Relaxed surfaces of TaB2Ni (Cmcm)

Miller indices refer to the conventional cell with roughly a = 3.3 Å, b = 14.2 Å, c = 3.2 Å. A slab's termination, or an adsorbate's site, needn't be the most stable one. Unless it was free, the lattice is the bulk crystal's, which may come from another functional.

A (131) slab (40 B, 20 Ni and 20 Ta atoms), relaxed in r2SCAN:
80
Lattice="4.6264 0 0 2.0974 15.7081 0 0 0 24.144" pbc="T T F"
B 4.093 4.043 7.54
B 5.142 11.897 7.54
Ni 2.963 2.445 7.838
B 5.241 6.929 7.764
Ni 4.012 10.299 7.838
B 6.289 14.783 7.764
Ni 0.641 2.458 7.86
Ni 1.69 10.312 7.86
Ta 1.771 4.875 8.008
Ta 2.82 12.729 8.008
B 4.068 5.678 8.071
B 5.117 13.532 8.071
B 4.148 0.734 8.172
Ta 2.856 7.707 8.159
B 5.197 8.588 8.172
Ta 3.904 15.561 8.159
B 1.843 3.027 9.476
B 2.891 10.881 9.476
B 2.962 5.948 9.738
B 4.011 13.802 9.738
Ni 3.045 1.392 9.941
Ni 4.094 9.246 9.941
Ni 0.717 1.378 9.956
Ta 4.156 3.857 9.971
Ni 1.766 9.232 9.956
Ta 5.205 11.711 9.971
Ta 5.265 6.703 10.144
Ta 6.314 14.558 10.144
B 1.837 4.621 10.325
B 2.886 12.475 10.325
B 2.958 7.55 10.477
B 4.007 15.404 10.477
B 4.216 2.018 11.576
B 5.264 9.872 11.576
B 0.706 4.941 11.778
B 1.755 12.795 11.778
Ta 1.901 2.837 11.974
Ta 2.95 10.691 11.974
Ni 0.775 0.351 12.077
Ni 3.09 0.356 12.067
Ni 1.824 8.205 12.077
Ni 4.139 8.21 12.067
Ta 3.013 5.725 12.17
Ta 4.062 13.579 12.17
B 4.208 3.62 12.366
B 5.257 11.474 12.366
B 5.325 6.543 12.568
B 6.374 14.398 12.568
B 1.956 1.012 13.667
B 3.005 8.866 13.667
B 3.077 3.94 13.819
B 4.126 11.794 13.819
Ta 4.275 1.858 13.999
Ta 5.324 9.712 13.999
Ta 0.758 4.704 14.173
Ni 1.869 7.17 14.203
Ni 4.197 7.183 14.188
Ta 1.806 12.558 14.173
Ni 2.918 15.024 14.203
Ni 5.246 15.037 14.188
B 1.952 2.614 14.406
B 3.001 10.468 14.406
B 3.072 5.535 14.668
B 4.12 13.389 14.668
Ta 2.059 0.854 15.985
B 5.392 7.827 15.972
Ta 3.107 8.708 15.985
B 6.441 15.681 15.972
B 0.846 2.884 16.073
Ta 3.143 3.687 16.135
B 1.895 10.738 16.073
Ta 4.192 11.541 16.135
Ni 1.951 6.117 16.306
Ni 4.273 6.103 16.284
Ni 3 13.971 16.306
Ni 5.321 13.957 16.284
B 4.3 1.632 16.38
B 5.349 9.486 16.38
B 0.821 4.519 16.604
B 1.87 12.373 16.604

A (151) slab (48 B, 24 Ni and 24 Ta atoms), relaxed in r2SCAN:
96
Lattice="4.6264 0 0 1.9535 18.2284 0 0 0 25.7929" pbc="T T F"
Ni 0.653 1.841 7.509
Ni 2.951 1.798 7.502
B 4.072 3.388 7.523
B 4.156 0.297 7.696
Ta 1.762 4.098 8.203
Ta 5.041 13.137 8.329
B 4.065 4.823 8.437
B 5.235 6.115 8.402
B 3.874 15.094 8.439
B 2.725 13.784 8.622
Ta 2.857 6.774 8.964
Ta 6.138 15.816 8.976
Ni 0.735 0.09 9.173
Ni 3.017 0.104 9.221
B 1.833 1.878 9.19
B 5.193 7.633 9.167
Ni 1.689 9.372 9.243
Ni 4.008 9.354 9.225
B 5.135 11.047 9.257
B 3.857 16.595 9.271
Ta 4.156 2.596 9.891
Ta 2.829 11.724 9.872
B 2.968 4.678 10.112
B 1.634 13.778 10.181
B 1.835 3.236 10.382
B 5.139 12.357 10.47
Ta 0.643 5.315 10.671
Ta 3.937 14.424 10.728
B 2.889 9.547 10.939
B 4.223 0.419 10.951
Ni 1.761 7.84 11.039
Ni 4.089 7.85 11.04
Ni 2.748 16.943 11.071
Ni 5.05 16.925 11.091
B 2.956 6.076 11.181
B 6.241 15.189 11.228
Ta 1.902 1.123 11.593
Ta 5.202 10.248 11.598
B 0.707 3.221 11.879
B 3.99 12.338 11.902
B 4.215 1.784 12.146
B 2.881 10.906 12.156
Ta 3.019 3.898 12.424
Ta 1.678 13.005 12.462
B 5.266 8.076 12.755
B 3.924 17.187 12.796
Ni 1.824 6.344 12.879
Ni 4.138 6.34 12.862
Ni 2.803 15.449 12.914
Ni 5.115 15.453 12.931
B 0.702 4.607 12.997
B 3.987 13.718 13.038
Ta 2.949 8.789 13.331
Ta 6.234 17.895 13.369
B 3.085 1.781 13.647
B 1.746 10.887 13.637
B 1.966 0.344 13.914
B 5.263 9.455 13.89
Ta 0.771 2.442 14.199
Ta 4.051 11.545 14.194
B 3.012 6.604 14.565
B 6.297 15.718 14.612
Ni 1.878 4.851 14.722
Ni 4.203 4.869 14.702
B 3.077 3.146 14.842
Ni 5.164 13.943 14.753
Ni 2.866 13.954 14.753
B 1.737 12.246 14.854
Ta 5.316 7.369 15.064
Ta 3.984 16.478 15.121
B 4.114 9.436 15.323
B 0.838 0.329 15.411
B 2.993 8.015 15.612
B 6.285 17.115 15.68
Ta 3.144 0.969 15.901
Ta 1.798 10.07 15.921
B 0.769 5.198 16.522
B 4.118 10.747 16.535
Ni 2.938 12.421 16.549
B 0.84 1.687 16.603
Ni 1.938 3.475 16.62
Ni 4.282 3.461 16.571
Ni 5.245 12.439 16.568
B 4.06 14.16 16.626
Ta 3.115 5.978 16.817
Ta 1.769 15.019 16.828
B 1.901 8.009 17.17
B 0.753 6.7 17.353
B 4.018 15.679 17.391
B 5.187 16.97 17.356
Ta 4.212 8.656 17.463
Ta 2.865 17.695 17.59
B 3.144 3.268 18.097
B 3.228 0.177 18.269
Ni 2.02 1.724 18.284
Ni 4.348 1.767 18.291

A (111) slab (40 B, 20 Ni and 20 Ta atoms), relaxed in r2SCAN:
80
Lattice="4.6264 0 0 2.2413 14.2821 0 0 0 25.8943" pbc="T T F"
B 4.098 4.735 7.552
B 2.905 11.876 7.552
Ta 1.741 5.53 7.835
Ta 5.174 12.671 7.835
B 4.116 6.376 7.895
B 2.923 13.517 7.895
Ni 0.645 3.265 8.317
Ni 2.976 3.26 8.309
Ni 1.783 10.401 8.309
Ni 4.079 10.406 8.317
B 4.145 0.032 8.94
B 2.952 7.173 8.94
Ta 1.84 0.808 9.227
B 4.14 1.771 9.19
Ta 5.274 7.949 9.227
B 2.947 8.912 9.19
B 1.836 4.27 9.738
B 5.269 11.411 9.738
Ta 4.147 5.186 9.994
Ta 2.954 12.327 9.994
B 1.841 6.026 10.082
B 5.275 13.167 10.082
Ni 0.703 2.809 10.63
Ni 3.028 2.826 10.628
Ni 1.836 9.967 10.628
Ni 4.137 9.95 10.63
B 5.337 6.761 11.318
B 4.144 13.902 11.318
Ta 4.22 0.456 11.453
Ta 3.027 7.597 11.453
B 1.901 1.374 11.584
B 5.334 8.515 11.584
B 4.21 3.887 12.024
B 3.017 11.028 12.024
Ta 1.89 4.806 12.177
Ta 5.324 11.947 12.177
B 4.213 5.649 12.336
B 3.021 12.79 12.336
Ni 3.087 2.44 12.946
Ni 0.779 2.455 12.948
Ni 1.894 9.581 12.946
Ni 4.212 9.596 12.948
B 3.086 6.388 13.558
B 6.52 13.529 13.558
Ta 1.975 0.089 13.717
Ta 5.409 7.23 13.717
B 4.282 1.009 13.871
B 3.09 8.15 13.871
B 1.965 3.522 14.311
B 5.399 10.663 14.311
Ta 4.272 4.44 14.442
Ta 3.079 11.581 14.442
B 1.962 5.275 14.576
B 5.396 12.416 14.576
Ni 0.837 2.07 15.266
Ni 3.162 2.086 15.264
Ni 1.97 9.227 15.264
Ni 4.271 9.211 15.266
B 5.458 6.011 15.813
B 4.265 13.152 15.813
Ta 3.153 6.85 15.901
Ta 6.587 13.991 15.901
B 2.03 0.625 16.156
B 5.464 7.766 16.156
B 4.352 3.124 16.705
Ta 2.025 4.087 16.667
B 3.16 10.265 16.705
Ta 5.459 11.228 16.667
B 4.347 4.863 16.954
B 3.155 12.005 16.954
Ni 0.89 1.635 17.585
Ni 3.22 1.63 17.578
Ni 2.028 8.771 17.578
Ni 4.324 8.776 17.585
B 3.183 5.66 17.999
B 6.617 12.801 17.999
Ta 5.559 6.507 18.059
Ta 4.366 13.648 18.059
B 4.394 0.16 18.342
B 3.201 7.301 18.342

A (150) slab (40 B, 20 Ni and 20 Ta atoms), relaxed in r2SCAN:
80
Lattice="3.2201 0 0 0 21.783 0 0 0 24.5868" pbc="T T F"
Ni 2.415 5.225 7.493
Ni 2.415 16.117 7.493
B 2.415 7.506 7.63
B 2.415 18.398 7.63
B 0.805 0.875 7.725
B 0.805 11.767 7.725
Ta 0.805 9.341 8.044
Ta 0.805 20.233 8.044
B 2.415 0.228 8.127
B 2.415 11.12 8.127
Ta 2.415 2.598 8.177
Ta 2.415 13.489 8.177
B 0.805 4.428 8.312
B 0.805 15.32 8.312
Ni 0.805 6.685 8.372
Ni 0.805 17.577 8.372
Ni 2.415 7.832 9.64
Ni 2.415 18.723 9.64
B 2.415 9.991 9.674
B 2.415 20.883 9.674
B 0.805 3.363 9.781
B 0.805 14.254 9.781
Ta 0.805 0.937 10.13
Ta 0.805 11.828 10.13
Ta 2.415 5.163 10.178
Ta 2.415 16.055 10.178
B 2.415 2.741 10.498
B 2.415 13.633 10.498
B 0.805 7.003 10.552
B 0.805 17.894 10.552
Ni 0.805 9.119 10.688
Ni 0.805 20.01 10.688
Ni 2.415 10.395 11.738
Ni 2.415 21.286 11.738
B 2.415 1.604 11.864
B 0.805 5.867 11.937
B 2.415 12.496 11.864
B 0.805 16.759 11.937
Ta 0.805 3.462 12.211
Ta 0.805 14.353 12.211
Ta 2.415 7.682 12.376
Ta 2.415 18.574 12.376
B 2.415 5.277 12.65
B 2.415 16.168 12.65
B 0.805 9.54 12.723
B 0.805 20.431 12.723
Ni 0.805 0.75 12.848
Ni 0.805 11.641 12.848
Ni 2.415 2.025 13.899
Ni 2.415 12.917 13.899
B 2.415 4.141 14.035
B 2.415 15.033 14.035
B 0.805 8.403 14.089
B 0.805 19.295 14.089
Ta 0.805 5.981 14.409
Ta 0.805 16.873 14.409
Ta 2.415 10.207 14.457
Ta 2.415 21.099 14.457
B 2.415 7.781 14.806
B 2.415 18.673 14.806
B 0.805 1.153 14.913
Ni 0.805 3.312 14.946
B 0.805 12.045 14.913
Ni 0.805 14.204 14.946
Ni 2.415 4.459 16.215
Ni 2.415 15.351 16.215
B 2.415 6.716 16.275
B 2.415 17.607 16.275
Ta 0.805 8.546 16.41
Ta 0.805 19.438 16.41
B 0.805 0.024 16.46
Ta 2.415 1.803 16.543
B 0.805 10.916 16.46
Ta 2.415 12.694 16.543
B 2.415 10.269 16.862
B 2.415 21.16 16.862
B 0.805 3.638 16.957
B 0.805 14.529 16.957
Ni 0.805 5.919 17.094
Ni 0.805 16.81 17.094
